Relaxed structures: Im-3m Ta(110) on Im-3m V(110)

9 cells of Ta(110) on 11 of V(110), with [3-3-1] along [1-12]; the film is strained by +1.8% and −1.8% in the plane and +0.2% along its normal. The learned potential PET-MAD placed the film on the substrate, for up to three pairs of terminations. DFT then relaxed up to 6 Å on each side of the interface, with the rest of the substrate held and the rest of the film rigid, and the same atoms of each slab alone.

The interface (Ta45V66), relaxed in r2SCAN+rVV10:
111
Lattice="0 7.2968 0 -9.4592 -2.4322 0 0 0 35.84" pbc="T T F"
V -8.597 -1.228 6.965
V -6.017 -1.228 6.965
V -9.457 1.204 6.965
V -6.877 1.204 6.965
V -4.297 1.204 6.965
V -1.717 1.204 6.965
V -7.737 3.636 6.965
V -5.157 3.636 6.965
V -2.577 3.636 6.965
V -3.437 6.069 6.965
V -0.857 6.069 6.965
V -7.739 -0.009 8.93
V -5.159 -0.009 8.93
V -2.579 -0.009 8.93
V -8.599 2.423 8.93
V -6.019 2.423 8.93
V -3.439 2.423 8.93
V -0.859 2.423 8.93
V -6.879 4.855 8.93
V -4.299 4.855 8.93
V -1.719 4.855 8.93
V 0.001 7.288 8.93
V -8.6 -1.218 11.064
V -6.02 -1.218 11.064
V -6.88 1.214 11.064
V -4.3 1.214 11.064
V -1.721 1.214 11.064
V -7.74 3.647 11.064
V -5.16 3.647 11.064
V -2.581 3.647 11.064
V -0.001 3.647 11.064
V -3.441 6.079 11.064
V -0.861 6.079 11.064
V -7.747 0.011 13.14
V -8.6 2.433 13.099
V -6.023 2.437 13.111
V -3.429 2.43 13.146
V -0.862 2.427 13.129
V -9.453 4.855 13.141
V -6.879 4.869 13.133
V -4.314 4.865 13.148
V -1.719 4.859 13.109
V -5.15 0.001 13.173
V -2.588 0 13.173
V -8.598 -1.216 15.213
V -9.445 1.196 15.185
V -6.87 1.23 15.182
V -2.586 3.615 15.192
V -7.761 3.67 15.189
V -5.158 3.676 15.197
V -0.874 6.067 15.183
V -6.037 -1.186 15.255
V -4.297 1.212 15.262
V -1.701 1.183 15.253
V -3.442 6.077 15.259
V -6.06 2.6 17.174
V -1.681 4.687 17.182
V -7.786 0.08 17.308
V -3.597 2.309 17.283
V -0.904 2.345 17.322
V -8.603 2.435 17.296
V -9.418 4.799 17.321
V -6.834 4.953 17.33
V -4.134 4.967 17.295
V -2.497 -0.053 17.405
V -5.261 0.03 17.406
Ta -9.189 1.115 19.633
Ta -6.061 1.816 19.604
Ta -2.796 2.787 19.634
Ta -8.072 3.77 19.635
Ta -5.007 4.544 19.635
Ta -1.742 5.499 19.606
Ta -7.078 -0.849 19.663
Ta -3.899 0.013 19.69
Ta -0.739 0.87 19.663
Ta -8.633 -1.204 21.989
Ta -5.47 -0.388 21.969
Ta -2.336 0.412 21.97
Ta -7.582 1.492 21.968
Ta -4.426 2.31 21.956
Ta -1.288 3.127 21.96
Ta -6.515 4.195 21.96
Ta -3.381 5.008 21.955
Ta -0.223 5.829 21.969
Ta -7.056 -0.799 24.258
Ta -3.902 0.012 24.258
Ta -0.749 0.822 24.258
Ta -9.158 1.093 24.258
Ta -6.005 1.903 24.258
Ta -2.851 2.714 24.258
Ta -8.107 3.795 24.258
Ta -4.954 4.606 24.258
Ta -1.8 5.417 24.258
Ta -8.633 -1.204 26.623
Ta -5.48 -0.394 26.623
Ta -2.327 0.417 26.623
Ta -7.582 1.498 26.623
Ta -4.429 2.309 26.623
Ta -1.276 3.12 26.623
Ta -6.531 4.201 26.623
Ta -3.378 5.011 26.623
Ta -0.225 5.822 26.623
Ta -7.059 -0.803 28.836
Ta -3.906 0.008 28.836
Ta -0.753 0.819 28.836
Ta -9.161 1.089 28.836
Ta -6.008 1.9 28.836
Ta -2.855 2.711 28.836
Ta -8.11 3.792 28.836
Ta -4.957 4.603 28.836
Ta -1.804 5.413 28.836

The strained slab of Im-3m Ta(110) alone (Ta45), relaxed in r2SCAN+rVV10:
45
Lattice="0 7.2968 0 -9.4592 -2.4322 0 0 0 22.4" pbc="T T F"
Ta -7.055 -0.8 6.667
Ta -3.902 0.011 6.667
Ta -0.749 0.821 6.667
Ta -9.157 1.091 6.668
Ta -6.004 1.901 6.668
Ta -2.851 2.712 6.668
Ta -8.106 3.794 6.668
Ta -4.953 4.605 6.668
Ta -1.8 5.416 6.668
Ta -8.631 -1.206 8.905
Ta -5.478 -0.395 8.905
Ta -2.325 0.416 8.905
Ta -7.58 1.497 8.905
Ta -4.427 2.308 8.905
Ta -1.274 3.118 8.905
Ta -6.529 4.199 8.905
Ta -3.376 5.01 8.905
Ta -0.223 5.821 8.905
Ta -7.055 -0.801 11.202
Ta -3.902 0.01 11.202
Ta -0.749 0.821 11.202
Ta -9.157 1.091 11.202
Ta -6.004 1.902 11.202
Ta -2.851 2.713 11.202
Ta -8.106 3.794 11.202
Ta -4.953 4.604 11.202
Ta -1.8 5.415 11.202
Ta -8.632 -1.206 13.568
Ta -5.479 -0.395 13.568
Ta -2.326 0.416 13.568
Ta -7.581 1.497 13.568
Ta -4.428 2.308 13.568
Ta -1.275 3.118 13.568
Ta -6.53 4.199 13.568
Ta -3.377 5.01 13.568
Ta -0.224 5.821 13.568
Ta -7.058 -0.804 15.781
Ta -3.905 0.007 15.781
Ta -0.752 0.818 15.781
Ta -9.16 1.088 15.781
Ta -6.007 1.899 15.781
Ta -2.854 2.709 15.781
Ta -8.109 3.79 15.781
Ta -4.956 4.601 15.781
Ta -1.803 5.412 15.781
